Relaxed structures from a DFT study of these cases:
- a single Pt adatom on W(110)
- a 2-atom Pt cluster on W(110)
- a 3-atom Pt cluster on W(110)
- a 4-atom Pt cluster on W(110)
- a 5-atom Pt cluster on W(110)
- a 6-atom Pt cluster on W(110)

They can include metastable forms and reference structures, such as a clean host or a free molecule. Learned potentials proposed many of the starting structures, and made any amorphous part.

A slab (PtW96), relaxed in r2SCAN+rVV10 with the first 48 atoms held:
97
Lattice="10.9521 -7.7443 0 7.3014 10.3257 0 0 0 25.2" pbc="T T F"
W 7.301 -5.163 2
W 10.039 -5.163 2
W 3.651 -2.581 2
W 6.389 -2.581 2
W 9.127 -2.581 2
W 11.865 -2.581 2
W 0 0 2
W 2.738 0 2
W 5.476 0 2
W 8.214 0 2
W 10.952 0 2
W 13.69 0 2
W 1.825 2.581 2
W 4.563 2.581 2
W 7.301 2.581 2
W 10.039 2.581 2
W 12.778 2.581 2
W 15.516 2.581 2
W 3.651 5.163 2
W 6.389 5.163 2
W 9.127 5.163 2
W 11.865 5.163 2
W 5.476 7.744 2
W 8.214 7.744 2
W 9.127 -6.454 4.236
W 5.476 -3.872 4.236
W 8.214 -3.872 4.236
W 10.952 -3.872 4.236
W 1.825 -1.291 4.236
W 4.563 -1.291 4.236
W 7.301 -1.291 4.236
W 10.039 -1.291 4.236
W 12.778 -1.291 4.236
W 0.913 1.291 4.236
W 3.651 1.291 4.236
W 6.389 1.291 4.236
W 9.127 1.291 4.236
W 11.865 1.291 4.236
W 14.603 1.291 4.236
W 2.738 3.872 4.236
W 5.476 3.872 4.236
W 8.214 3.872 4.236
W 10.952 3.872 4.236
W 13.69 3.872 4.236
W 4.563 6.454 4.236
W 7.301 6.454 4.236
W 10.039 6.454 4.236
W 6.389 9.035 4.236
W 10.947 -7.742 6.489
W 7.306 -5.167 6.489
W 10.053 -5.144 6.451
W 6.387 -2.585 6.481
W 9.125 -2.575 6.476
W 11.865 -2.581 6.475
W 2.735 -0.003 6.481
W 5.474 -0.002 6.479
W 8.209 0.003 6.479
W 10.946 -0.001 6.476
W 13.677 -0.019 6.451
W 16.424 0.004 6.489
W 1.832 2.582 6.476
W 4.568 2.578 6.479
W 7.303 2.584 6.479
W 10.043 2.584 6.481
W 12.782 2.578 6.489
W 15.515 2.582 6.498
W 3.652 5.157 6.476
W 6.39 5.167 6.481
W 9.128 5.165 6.486
W 11.872 5.157 6.486
W 8.207 7.749 6.486
W 10.95 7.742 6.486
W 11.875 -6.436 8.633
W 8.227 -3.856 8.633
W 10.96 -3.861 8.629
W 4.562 -1.293 8.642
W 7.289 -1.286 8.642
W 10.036 -1.288 8.642
W 12.77 -1.302 8.629
W 15.503 -1.306 8.633
W 3.659 1.281 8.642
W 6.389 1.29 8.645
W 9.118 1.301 8.642
W 11.854 1.273 8.633
W 2.741 3.87 8.642
W 5.488 3.867 8.642
W 8.216 3.875 8.642
W 10.969 3.866 8.644
W 12.789 6.44 8.644
W 7.29 6.468 8.644
W 10.039 6.454 8.646
W 9.11 9.041 8.644
W 9.18 -6.38 8.664
W 14.551 1.216 8.664
W 17.329 1.299 8.695
W 13.703 3.863 8.696
Pt 15.512 2.584 10.547

A slab (PtW96), relaxed in RPBE with the first 48 atoms held:
97
Lattice="11.0765 -7.8323 0 7.3843 10.443 0 0 0 25.4863" pbc="T T F"
W 7.384 -5.222 2.023
W 10.153 -5.222 2.023
W 3.692 -2.61 2.023
W 6.462 -2.61 2.023
W 9.231 -2.61 2.023
W 12 -2.61 2.023
W 0 0 2.023
W 2.769 0 2.023
W 5.538 0 2.023
W 8.307 0 2.023
W 11.076 0 2.023
W 13.846 0 2.023
W 1.846 2.61 2.023
W 4.615 2.61 2.023
W 7.384 2.61 2.023
W 10.153 2.61 2.023
W 12.923 2.61 2.023
W 15.692 2.61 2.023
W 3.693 5.222 2.023
W 6.462 5.222 2.023
W 9.231 5.222 2.023
W 12 5.222 2.023
W 5.538 7.832 2.023
W 8.307 7.832 2.023
W 9.231 -6.527 4.284
W 5.538 -3.916 4.284
W 8.307 -3.916 4.284
W 11.076 -3.916 4.284
W 1.846 -1.306 4.284
W 4.615 -1.306 4.284
W 7.384 -1.306 4.284
W 10.153 -1.306 4.284
W 12.923 -1.306 4.284
W 0.923 1.306 4.284
W 3.692 1.306 4.284
W 6.462 1.306 4.284
W 9.231 1.306 4.284
W 12 1.306 4.284
W 14.769 1.306 4.284
W 2.769 3.916 4.284
W 5.538 3.916 4.284
W 8.307 3.916 4.284
W 11.076 3.916 4.284
W 13.846 3.916 4.284
W 4.615 6.527 4.284
W 7.384 6.527 4.284
W 10.153 6.527 4.284
W 6.462 9.138 4.284
W 10.167 -5.202 6.523
W 9.229 -2.605 6.549
W 12 -2.611 6.549
W 11.07 -0.001 6.549
W 13.832 -0.019 6.523
W 1.852 2.612 6.549
W 3.693 5.215 6.549
W 11.071 -7.828 6.562
W 7.39 -5.225 6.562
W 6.459 -2.615 6.554
W 2.766 -0.003 6.554
W 5.537 -0.002 6.552
W 8.303 0.003 6.552
W 16.609 0.004 6.562
W 4.62 2.608 6.552
W 7.386 2.613 6.552
W 10.157 2.614 6.554
W 12.928 2.607 6.562
W 15.692 2.611 6.574
W 6.463 5.226 6.554
W 9.232 5.224 6.559
W 12.008 5.215 6.559
W 8.299 7.838 6.56
W 11.075 7.83 6.559
W 12.01 -6.509 8.725
W 8.321 -3.9 8.725
W 11.085 -3.905 8.72
W 4.613 -1.308 8.733
W 7.372 -1.3 8.733
W 10.15 -1.303 8.733
W 12.915 -1.317 8.72
W 15.678 -1.322 8.725
W 3.702 1.296 8.733
W 6.461 1.305 8.737
W 9.221 1.315 8.733
W 11.989 1.287 8.725
W 2.772 3.914 8.733
W 5.551 3.91 8.733
W 8.309 3.919 8.733
W 11.093 3.91 8.735
W 7.373 6.54 8.735
W 10.153 6.527 8.736
W 12.934 6.514 8.735
W 9.214 9.144 8.735
W 9.283 -6.453 8.761
W 14.717 1.231 8.761
W 17.529 1.312 8.787
W 13.855 3.91 8.787
Pt 15.687 2.615 10.684

A slab (PtW96), relaxed in PBEsol with the first 48 atoms held:
97
Lattice="10.9275 -7.7269 0 7.285 10.3025 0 0 0 25.1433" pbc="T T F"
W 7.285 -5.151 1.995
W 10.017 -5.151 1.995
W 3.643 -2.575 1.995
W 6.375 -2.575 1.995
W 9.106 -2.575 1.995
W 11.838 -2.575 1.995
W 0 0 1.995
W 2.732 0 1.995
W 5.464 0 1.995
W 8.195 0 1.995
W 10.927 0 1.995
W 13.659 0 1.995
W 1.821 2.575 1.995
W 4.553 2.575 1.995
W 7.285 2.575 1.995
W 10.017 2.575 1.995
W 12.749 2.575 1.995
W 15.481 2.575 1.995
W 3.643 5.151 1.995
W 6.375 5.151 1.995
W 9.106 5.151 1.995
W 11.838 5.151 1.995
W 5.464 7.727 1.995
W 8.195 7.727 1.995
W 9.106 -6.439 4.227
W 5.464 -3.863 4.227
W 8.195 -3.863 4.227
W 10.927 -3.863 4.227
W 1.821 -1.288 4.227
W 4.553 -1.288 4.227
W 7.285 -1.288 4.227
W 10.017 -1.288 4.227
W 12.749 -1.288 4.227
W 0.911 1.288 4.227
W 3.643 1.288 4.227
W 6.375 1.288 4.227
W 9.106 1.288 4.227
W 11.838 1.288 4.227
W 14.57 1.288 4.227
W 2.732 3.863 4.227
W 5.464 3.863 4.227
W 8.195 3.863 4.227
W 10.927 3.863 4.227
W 13.659 3.863 4.227
W 4.553 6.439 4.227
W 7.285 6.44 4.227
W 10.017 6.44 4.227
W 6.375 9.015 4.227
W 10.03 -5.132 6.431
W 13.646 -0.019 6.431
W 10.923 -7.723 6.47
W 7.29 -5.154 6.47
W 6.372 -2.58 6.462
W 9.105 -2.569 6.457
W 11.838 -2.576 6.457
W 2.728 -0.003 6.462
W 5.462 -0.003 6.459
W 8.191 0.003 6.459
W 10.921 -0.001 6.457
W 16.387 0.003 6.47
W 1.828 2.577 6.457
W 4.558 2.572 6.459
W 7.287 2.578 6.46
W 10.02 2.579 6.462
W 12.753 2.572 6.47
W 15.481 2.576 6.483
W 3.644 5.145 6.457
W 11.846 5.145 6.467
W 6.376 5.156 6.462
W 9.108 5.154 6.467
W 8.187 7.733 6.468
W 10.925 7.724 6.467
W 9.162 -6.36 8.637
W 10.936 -3.852 8.602
W 8.208 -3.845 8.608
W 4.551 -1.291 8.615
W 7.272 -1.281 8.614
W 10.013 -1.285 8.615
W 12.741 -1.3 8.602
W 14.514 1.208 8.636
W 0.923 1.306 8.608
W 3.652 1.278 8.614
W 6.374 1.288 8.618
W 9.096 1.298 8.614
W 11.825 1.27 8.608
W 2.736 3.861 8.615
W 5.476 3.857 8.614
W 8.198 3.866 8.615
W 10.944 3.858 8.617
W 4.541 6.421 8.608
W 10.017 6.439 8.618
W 12.759 6.425 8.618
W 7.274 6.453 8.618
W 9.09 9.02 8.618
W 17.287 1.298 8.672
W 13.674 3.853 8.672
Pt 15.476 2.578 10.506

A slab (Pt2W96), relaxed in r2SCAN+rVV10 with the first 48 atoms held:
98
Lattice="10.9521 -7.7443 0 7.3014 10.3257 0 0 0 25.2" pbc="T T F"
W 7.301 -5.163 2
W 10.039 -5.163 2
W 3.651 -2.581 2
W 6.389 -2.581 2
W 9.127 -2.581 2
W 11.865 -2.581 2
W 0 0 2
W 2.738 0 2
W 5.476 0 2
W 8.214 0 2
W 10.952 0 2
W 13.69 0 2
W 1.825 2.581 2
W 4.563 2.581 2
W 7.301 2.581 2
W 10.039 2.581 2
W 12.778 2.581 2
W 15.516 2.581 2
W 3.651 5.163 2
W 6.389 5.163 2
W 9.127 5.163 2
W 11.865 5.163 2
W 5.476 7.744 2
W 8.214 7.744 2
W 9.127 -6.454 4.236
W 5.476 -3.872 4.236
W 8.214 -3.872 4.236
W 10.952 -3.872 4.236
W 1.825 -1.291 4.236
W 4.563 -1.291 4.236
W 7.301 -1.291 4.236
W 10.039 -1.291 4.236
W 12.778 -1.291 4.236
W 0.913 1.291 4.236
W 3.651 1.291 4.236
W 6.389 1.291 4.236
W 9.127 1.291 4.236
W 11.865 1.291 4.236
W 14.603 1.291 4.236
W 2.738 3.872 4.236
W 5.476 3.872 4.236
W 8.214 3.872 4.236
W 10.952 3.872 4.236
W 13.69 3.872 4.236
W 4.563 6.454 4.236
W 7.301 6.454 4.236
W 10.039 6.454 4.236
W 6.389 9.035 4.236
W 12.787 -5.14 6.449
W 6.379 5.14 6.45
W 10.043 -5.17 6.491
W 3.641 -2.573 6.493
W 6.385 -2.586 6.486
W 9.124 -2.588 6.479
W 11.858 -2.571 6.476
W 14.597 -2.582 6.471
W 0.003 -0.003 6.509
W 2.746 0.022 6.459
W 5.48 -0.002 6.477
W 8.218 -0.006 6.477
W 10.949 0.005 6.477
W 13.686 0.001 6.477
W 4.57 2.582 6.471
W 7.308 2.571 6.476
W 10.043 2.588 6.479
W 12.781 2.586 6.486
W 15.525 2.573 6.493
W 9.123 5.17 6.491
W 11.858 5.171 6.491
W 14.609 5.155 6.491
W 5.469 7.723 6.46
W 8.211 7.747 6.509
W 8.222 -3.889 8.643
W 13.694 -3.855 8.628
W 10.954 -3.849 8.636
W 4.562 -1.27 8.635
W 7.308 -1.303 8.641
W 10.027 -1.285 8.645
W 12.767 -1.277 8.642
W 3.669 1.317 8.619
W 6.4 1.276 8.643
W 9.14 1.284 8.645
W 11.858 1.302 8.642
W 14.605 1.27 8.635
W 8.213 3.847 8.636
W 5.473 3.855 8.628
W 10.944 3.889 8.643
W 13.708 3.866 8.647
W 4.546 6.427 8.619
W 12.759 6.459 8.647
W 11.923 -6.359 8.664
W 1.878 -1.187 8.696
W 16.446 3.849 8.712
W 7.244 6.357 8.663
W 10.018 6.475 8.711
W 6.34 8.932 8.7
Pt 10.906 -7.664 10.561
Pt 8.225 7.698 10.554

A slab (Pt2W96), relaxed in r2SCAN+rVV10 with the first 48 atoms held:
98
Lattice="10.9521 -7.7443 0 7.3014 10.3257 0 0 0 25.2" pbc="T T F"
W 7.301 -5.163 2
W 10.039 -5.163 2
W 3.651 -2.581 2
W 6.389 -2.581 2
W 9.127 -2.581 2
W 11.865 -2.581 2
W 0 0 2
W 2.738 0 2
W 5.476 0 2
W 8.214 0 2
W 10.952 0 2
W 13.69 0 2
W 1.825 2.581 2
W 4.563 2.581 2
W 7.301 2.581 2
W 10.039 2.581 2
W 12.778 2.581 2
W 15.516 2.581 2
W 3.651 5.163 2
W 6.389 5.163 2
W 9.127 5.163 2
W 11.865 5.163 2
W 5.476 7.744 2
W 8.214 7.744 2
W 9.127 -6.454 4.236
W 5.476 -3.872 4.236
W 8.214 -3.872 4.236
W 10.952 -3.872 4.236
W 1.825 -1.291 4.236
W 4.563 -1.291 4.236
W 7.301 -1.291 4.236
W 10.039 -1.291 4.236
W 12.778 -1.291 4.236
W 0.913 1.291 4.236
W 3.651 1.291 4.236
W 6.389 1.291 4.236
W 9.127 1.291 4.236
W 11.865 1.291 4.236
W 14.603 1.291 4.236
W 2.738 3.872 4.236
W 5.476 3.872 4.236
W 8.214 3.872 4.236
W 10.952 3.872 4.236
W 13.69 3.872 4.236
W 4.563 6.454 4.236
W 7.301 6.454 4.236
W 10.039 6.454 4.236
W 6.389 9.035 4.236
W 9.109 5.146 6.45
W 7.29 -5.156 6.493
W 10.029 -5.159 6.492
W 3.653 -2.584 6.508
W 6.384 -2.58 6.508
W 9.118 -2.581 6.491
W 11.86 -2.586 6.479
W 14.597 -2.58 6.477
W 0.01 -0.003 6.491
W 2.749 -0.006 6.493
W 5.494 0.013 6.46
W 8.233 0.016 6.45
W 10.964 -0.003 6.476
W 13.697 -0.002 6.477
W 1.822 2.577 6.486
W 4.561 2.584 6.477
W 7.3 2.587 6.471
W 10.041 2.575 6.471
W 12.78 2.577 6.477
W 15.519 2.587 6.486
W 11.847 5.148 6.458
W 6.377 5.165 6.476
W 5.482 7.75 6.479
W 8.222 7.743 6.491
W 9.116 -6.437 8.647
W 10.933 -3.869 8.642
W 13.677 -3.869 8.641
W 10.064 -1.281 8.637
W 12.789 -1.301 8.644
W 15.508 -1.28 8.644
W 0.925 1.276 8.647
W 3.672 1.295 8.635
W 6.408 1.316 8.619
W 9.142 1.3 8.629
W 11.883 1.285 8.643
W 14.616 1.288 8.641
W 10.934 3.845 8.619
W 5.461 3.878 8.643
W 8.2 3.863 8.628
W 13.67 3.866 8.636
W 7.28 6.445 8.636
W 6.407 9.034 8.643
W 8.186 -3.855 8.71
W 1.852 -1.295 8.713
W 4.646 -1.21 8.702
W 7.377 -1.204 8.663
W 9.972 6.366 8.663
W 12.699 6.364 8.694
Pt 6.389 -2.549 10.55
Pt 10.822 7.782 10.561

A slab (Pt2W96), relaxed in r2SCAN+rVV10 with the first 48 atoms held:
98
Lattice="10.9521 -7.7443 0 7.3014 10.3257 0 0 0 25.2" pbc="T T F"
W 7.301 -5.163 2
W 10.039 -5.163 2
W 3.651 -2.581 2
W 6.389 -2.581 2
W 9.127 -2.581 2
W 11.865 -2.581 2
W 0 0 2
W 2.738 0 2
W 5.476 0 2
W 8.214 0 2
W 10.952 0 2
W 13.69 0 2
W 1.825 2.581 2
W 4.563 2.581 2
W 7.301 2.581 2
W 10.039 2.581 2
W 12.778 2.581 2
W 15.516 2.581 2
W 3.651 5.163 2
W 6.389 5.163 2
W 9.127 5.163 2
W 11.865 5.163 2
W 5.476 7.744 2
W 8.214 7.744 2
W 9.127 -6.454 4.236
W 5.476 -3.872 4.236
W 8.214 -3.872 4.236
W 10.952 -3.872 4.236
W 1.825 -1.291 4.236
W 4.563 -1.291 4.236
W 7.301 -1.291 4.236
W 10.039 -1.291 4.236
W 12.778 -1.291 4.236
W 0.913 1.291 4.236
W 3.651 1.291 4.236
W 6.389 1.291 4.236
W 9.127 1.291 4.236
W 11.865 1.291 4.236
W 14.603 1.291 4.236
W 2.738 3.872 4.236
W 5.476 3.872 4.236
W 8.214 3.872 4.236
W 10.952 3.872 4.236
W 13.69 3.872 4.236
W 4.563 6.454 4.236
W 7.301 6.454 4.236
W 10.039 6.454 4.236
W 6.389 9.035 4.236
W 10.949 -7.741 6.508
W 10.042 -5.164 6.509
W 12.786 -5.141 6.457
W 3.643 -2.573 6.492
W 6.394 -2.589 6.489
W 9.13 -2.589 6.491
W 11.875 -2.56 6.45
W 2.729 0.008 6.492
W 5.473 -0.005 6.485
W 8.211 -0.007 6.478
W 10.946 0.009 6.476
W 13.684 -0.001 6.472
W 4.569 2.58 6.477
W 7.305 2.576 6.477
W 10.036 2.586 6.477
W 12.774 2.583 6.478
W 15.51 2.56 6.462
W 3.658 5.164 6.471
W 6.395 5.153 6.476
W 9.13 5.169 6.479
W 11.868 5.167 6.485
W 14.611 5.155 6.491
W 5.467 7.722 6.451
W 8.21 7.752 6.492
W 5.492 -3.88 8.646
W 4.545 -1.287 8.646
W 7.306 -1.307 8.643
W 10.039 -1.272 8.635
W 12.782 -1.277 8.627
W 3.652 1.312 8.635
W 6.396 1.279 8.64
W 9.115 1.293 8.645
W 11.854 1.303 8.642
W 14.588 1.266 8.619
W 2.756 3.897 8.619
W 5.487 3.857 8.643
W 8.228 3.864 8.644
W 10.944 3.883 8.643
W 13.691 3.854 8.634
W 4.561 6.437 8.629
W 7.299 6.428 8.637
W 10.03 6.468 8.642
W 11.928 -6.357 8.687
W 8.216 -3.894 8.712
W 11.011 -3.79 8.667
W 1.798 -1.272 8.708
W 16.384 3.775 8.704
W 6.336 8.94 8.666
Pt 18.186 2.617 10.549
Pt 9.897 -5.006 10.573

A slab (Pt2W96), relaxed in r2SCAN+rVV10 with the first 48 atoms held:
98
Lattice="10.9521 -7.7443 0 7.3014 10.3257 0 0 0 25.2" pbc="T T F"
W 7.301 -5.163 2
W 10.039 -5.163 2
W 3.651 -2.581 2
W 6.389 -2.581 2
W 9.127 -2.581 2
W 11.865 -2.581 2
W 0 0 2
W 2.738 0 2
W 5.476 0 2
W 8.214 0 2
W 10.952 0 2
W 13.69 0 2
W 1.825 2.581 2
W 4.563 2.581 2
W 7.301 2.581 2
W 10.039 2.581 2
W 12.778 2.581 2
W 15.516 2.581 2
W 3.651 5.163 2
W 6.389 5.163 2
W 9.127 5.163 2
W 11.865 5.163 2
W 5.476 7.744 2
W 8.214 7.744 2
W 9.127 -6.454 4.236
W 5.476 -3.872 4.236
W 8.214 -3.872 4.236
W 10.952 -3.872 4.236
W 1.825 -1.291 4.236
W 4.563 -1.291 4.236
W 7.301 -1.291 4.236
W 10.039 -1.291 4.236
W 12.778 -1.291 4.236
W 0.913 1.291 4.236
W 3.651 1.291 4.236
W 6.389 1.291 4.236
W 9.127 1.291 4.236
W 11.865 1.291 4.236
W 14.603 1.291 4.236
W 2.738 3.872 4.236
W 5.476 3.872 4.236
W 8.214 3.872 4.236
W 10.952 3.872 4.236
W 13.69 3.872 4.236
W 4.563 6.454 4.236
W 7.301 6.454 4.236
W 10.039 6.454 4.236
W 6.389 9.035 4.236
W 7.296 -5.159 6.488
W 10.033 -5.158 6.485
W 3.656 -2.586 6.488
W 6.389 -2.582 6.491
W 9.121 -2.577 6.488
W 11.862 -2.586 6.48
W 0.001 0.001 6.486
W 2.744 -0.004 6.485
W 5.482 -0.004 6.488
W 8.229 0.021 6.453
W 10.959 -0.001 6.478
W 13.695 -0.004 6.48
W 1.825 2.58 6.486
W 4.56 2.578 6.48
W 7.298 2.588 6.479
W 10.04 2.581 6.482
W 12.78 2.575 6.479
W 15.519 2.585 6.481
W 11.85 5.142 6.453
W 3.648 5.16 6.479
W 6.384 5.166 6.48
W 9.12 5.164 6.478
W 5.478 7.748 6.479
W 8.216 7.748 6.481
W 9.119 -6.44 8.642
W 10.937 -3.87 8.642
W 1.841 -1.293 8.642
W 10.055 -1.274 8.629
W 12.79 -1.299 8.639
W 0.913 1.291 8.644
W 3.658 1.277 8.642
W 6.399 1.311 8.629
W 9.137 1.305 8.629
W 11.871 1.286 8.642
W 14.615 1.282 8.639
W 2.735 3.868 8.645
W 5.464 3.881 8.639
W 8.208 3.877 8.642
W 10.942 3.858 8.629
W 13.68 3.852 8.629
W 10.023 6.437 8.629
W 4.563 6.454 8.642
W 7.289 6.462 8.639
W 6.392 9.04 8.645
W 8.194 -3.858 8.702
W 4.584 -1.305 8.702
W 7.345 -1.229 8.662
W 12.734 6.392 8.663
Pt 6.391 -2.58 10.536
Pt 6.405 -2.566 12.866

A slab (Pt2W96), relaxed in RPBE with the first 48 atoms held:
98
Lattice="11.0765 -7.8323 0 7.3843 10.443 0 0 0 25.4863" pbc="T T F"
W 7.384 -5.222 2.023
W 10.153 -5.222 2.023
W 3.692 -2.61 2.023
W 6.462 -2.61 2.023
W 9.231 -2.61 2.023
W 12 -2.61 2.023
W 0 0 2.023
W 2.769 0 2.023
W 5.538 0 2.023
W 8.307 0 2.023
W 11.076 0 2.023
W 13.846 0 2.023
W 1.846 2.61 2.023
W 4.615 2.61 2.023
W 7.384 2.61 2.023
W 10.153 2.61 2.023
W 12.923 2.61 2.023
W 15.692 2.61 2.023
W 3.693 5.222 2.023
W 6.462 5.222 2.023
W 9.231 5.222 2.023
W 12 5.222 2.023
W 5.538 7.832 2.023
W 8.307 7.832 2.023
W 9.231 -6.527 4.284
W 5.538 -3.916 4.284
W 8.307 -3.916 4.284
W 11.076 -3.916 4.284
W 1.846 -1.306 4.284
W 4.615 -1.306 4.284
W 7.384 -1.306 4.284
W 10.153 -1.306 4.284
W 12.923 -1.306 4.284
W 0.923 1.306 4.284
W 3.692 1.306 4.284
W 6.462 1.306 4.284
W 9.231 1.306 4.284
W 12 1.306 4.284
W 14.769 1.306 4.284
W 2.769 3.916 4.284
W 5.538 3.916 4.284
W 8.307 3.916 4.284
W 11.076 3.916 4.284
W 13.846 3.916 4.284
W 4.615 6.527 4.284
W 7.384 6.527 4.284
W 10.153 6.527 4.284
W 6.462 9.138 4.284
W 12.933 -5.197 6.519
W 11.993 -2.6 6.548
W 14.762 -2.611 6.543
W 2.775 0.023 6.532
W 5.542 -0.002 6.55
W 8.31 -0.006 6.549
W 11.074 0.006 6.549
W 4.622 2.611 6.543
W 7.391 2.6 6.548
W 6.451 5.197 6.519
W 5.533 7.81 6.533
W 10.158 -5.229 6.565
W 3.679 -2.601 6.569
W 6.457 -2.616 6.559
W 9.227 -2.618 6.551
W 0.004 -0.002 6.588
W 13.843 0.002 6.55
W 10.157 2.618 6.551
W 12.927 2.616 6.559
W 15.704 2.601 6.569
W 9.226 5.229 6.565
W 11.992 5.231 6.565
W 14.776 5.212 6.565
W 8.303 7.835 6.588
W 8.315 -3.93 8.734
W 11.079 -3.888 8.727
W 13.85 -3.898 8.718
W 4.614 -1.282 8.727
W 7.391 -1.316 8.732
W 10.142 -1.299 8.735
W 12.911 -1.292 8.734
W 3.711 1.334 8.709
W 6.473 1.291 8.734
W 9.243 1.298 8.735
W 11.993 1.316 8.733
W 14.771 1.283 8.727
W 5.534 3.897 8.718
W 8.305 3.887 8.727
W 11.068 3.931 8.734
W 13.863 3.91 8.737
W 4.598 6.499 8.709
W 12.904 6.533 8.737
W 12.062 -6.428 8.759
W 1.897 -1.198 8.799
W 16.632 3.898 8.805
W 7.323 6.425 8.758
W 10.133 6.545 8.805
W 6.415 9.03 8.802
Pt 11.009 -7.729 10.689
Pt 8.338 7.761 10.685

A slab (Pt2W96), relaxed in PBEsol with the first 48 atoms held:
98
Lattice="10.9275 -7.7269 0 7.285 10.3025 0 0 0 25.1433" pbc="T T F"
W 7.285 -5.151 1.995
W 10.017 -5.151 1.995
W 3.643 -2.575 1.995
W 6.375 -2.575 1.995
W 9.106 -2.575 1.995
W 11.838 -2.575 1.995
W 0 0 1.995
W 2.732 0 1.995
W 5.464 0 1.995
W 8.195 0 1.995
W 10.927 0 1.995
W 13.659 0 1.995
W 1.821 2.575 1.995
W 4.553 2.575 1.995
W 7.285 2.575 1.995
W 10.017 2.575 1.995
W 12.749 2.575 1.995
W 15.481 2.575 1.995
W 3.643 5.151 1.995
W 6.375 5.151 1.995
W 9.106 5.151 1.995
W 11.838 5.151 1.995
W 5.464 7.727 1.995
W 8.195 7.727 1.995
W 9.106 -6.439 4.227
W 5.464 -3.863 4.227
W 8.195 -3.863 4.227
W 10.927 -3.863 4.227
W 1.821 -1.288 4.227
W 4.553 -1.288 4.227
W 7.285 -1.288 4.227
W 10.017 -1.288 4.227
W 12.749 -1.288 4.227
W 0.911 1.288 4.227
W 3.643 1.288 4.227
W 6.375 1.288 4.227
W 9.106 1.288 4.227
W 11.838 1.288 4.227
W 14.57 1.288 4.227
W 2.732 3.863 4.227
W 5.464 3.863 4.227
W 8.195 3.863 4.227
W 10.927 3.863 4.227
W 13.659 3.863 4.227
W 4.553 6.439 4.227
W 7.285 6.44 4.227
W 10.017 6.44 4.227
W 6.375 9.015 4.227
W 12.759 -5.127 6.428
W 2.739 0.022 6.438
W 6.365 5.127 6.428
W 5.457 7.705 6.439
W 10.02 -5.158 6.472
W 3.631 -2.566 6.476
W 6.369 -2.581 6.467
W 9.102 -2.583 6.459
W 11.831 -2.564 6.456
W 14.563 -2.576 6.451
W 0.004 -0.001 6.493
W 5.467 -0.002 6.458
W 8.199 -0.006 6.457
W 10.924 0.006 6.457
W 13.656 0.003 6.458
W 4.56 2.576 6.451
W 7.292 2.564 6.456
W 10.021 2.583 6.459
W 12.754 2.582 6.467
W 15.492 2.566 6.476
W 14.577 5.142 6.473
W 9.103 5.158 6.472
W 11.831 5.161 6.474
W 8.191 7.729 6.493
W 11.903 -6.324 8.634
W 8.203 -3.88 8.616
W 10.929 -3.832 8.612
W 13.663 -3.842 8.602
W 4.553 -1.267 8.612
W 7.291 -1.299 8.614
W 10.005 -1.282 8.616
W 12.736 -1.273 8.616
W 3.665 1.317 8.594
W 6.387 1.273 8.616
W 9.119 1.281 8.616
W 11.832 1.299 8.614
W 14.57 1.267 8.612
W 5.46 3.842 8.602
W 8.194 3.832 8.612
W 10.92 3.88 8.616
W 13.679 3.859 8.621
W 7.221 6.323 8.634
W 4.531 6.41 8.593
W 12.729 6.444 8.621
W 1.874 -1.168 8.672
W 16.42 3.837 8.687
W 9.986 6.465 8.686
W 6.323 8.895 8.674
Pt 10.922 -7.669 10.511
Pt 8.181 7.687 10.51

A slab (Pt2W96), relaxed in RPBE with the first 48 atoms held:
98
Lattice="11.0765 -7.8323 0 7.3843 10.443 0 0 0 25.4863" pbc="T T F"
W 7.384 -5.222 2.023
W 10.153 -5.222 2.023
W 3.692 -2.61 2.023
W 6.462 -2.61 2.023
W 9.231 -2.61 2.023
W 12 -2.61 2.023
W 0 0 2.023
W 2.769 0 2.023
W 5.538 0 2.023
W 8.307 0 2.023
W 11.076 0 2.023
W 13.846 0 2.023
W 1.846 2.61 2.023
W 4.615 2.61 2.023
W 7.384 2.61 2.023
W 10.153 2.61 2.023
W 12.923 2.61 2.023
W 15.692 2.61 2.023
W 3.693 5.222 2.023
W 6.462 5.222 2.023
W 9.231 5.222 2.023
W 12 5.222 2.023
W 5.538 7.832 2.023
W 8.307 7.832 2.023
W 9.231 -6.527 4.284
W 5.538 -3.916 4.284
W 8.307 -3.916 4.284
W 11.076 -3.916 4.284
W 1.846 -1.306 4.284
W 4.615 -1.306 4.284
W 7.384 -1.306 4.284
W 10.153 -1.306 4.284
W 12.923 -1.306 4.284
W 0.923 1.306 4.284
W 3.692 1.306 4.284
W 6.462 1.306 4.284
W 9.231 1.306 4.284
W 12 1.306 4.284
W 14.769 1.306 4.284
W 2.769 3.916 4.284
W 5.538 3.916 4.284
W 8.307 3.916 4.284
W 11.076 3.916 4.284
W 13.846 3.916 4.284
W 4.615 6.527 4.284
W 7.384 6.527 4.284
W 10.153 6.527 4.284
W 6.462 9.138 4.284
W 8.322 0.02 6.526
W 11.985 5.201 6.526
W 7.378 -5.217 6.561
W 10.146 -5.216 6.558
W 3.698 -2.615 6.561
W 6.461 -2.611 6.566
W 9.224 -2.606 6.561
W 11.997 -2.615 6.553
W 0.001 0.001 6.559
W 2.776 -0.005 6.558
W 5.544 -0.004 6.561
W 11.083 -0.001 6.551
W 13.851 -0.003 6.552
W 1.845 2.609 6.559
W 4.612 2.607 6.553
W 7.381 2.617 6.551
W 10.154 2.611 6.554
W 12.926 2.605 6.551
W 15.695 2.615 6.553
W 3.69 5.218 6.551
W 6.456 5.225 6.552
W 9.224 5.222 6.551
W 5.541 7.836 6.552
W 8.31 7.836 6.553
W 9.222 -6.513 8.732
W 11.061 -3.913 8.732
W 1.862 -1.309 8.732
W 10.168 -1.287 8.72
W 12.935 -1.313 8.73
W 0.923 1.305 8.734
W 3.7 1.292 8.732
W 6.473 1.325 8.72
W 9.241 1.32 8.72
W 12.005 1.301 8.732
W 14.78 1.297 8.73
W 2.766 3.912 8.735
W 5.527 3.925 8.73
W 8.301 3.92 8.732
W 11.066 3.901 8.72
W 13.834 3.896 8.72
W 4.615 6.527 8.733
W 7.372 6.535 8.73
W 10.139 6.509 8.72
W 6.464 9.142 8.735
W 8.287 -3.902 8.793
W 4.636 -1.32 8.793
W 7.425 -1.247 8.761
W 12.881 6.469 8.761
Pt 6.463 -2.61 10.682
Pt 6.476 -2.6 13.061
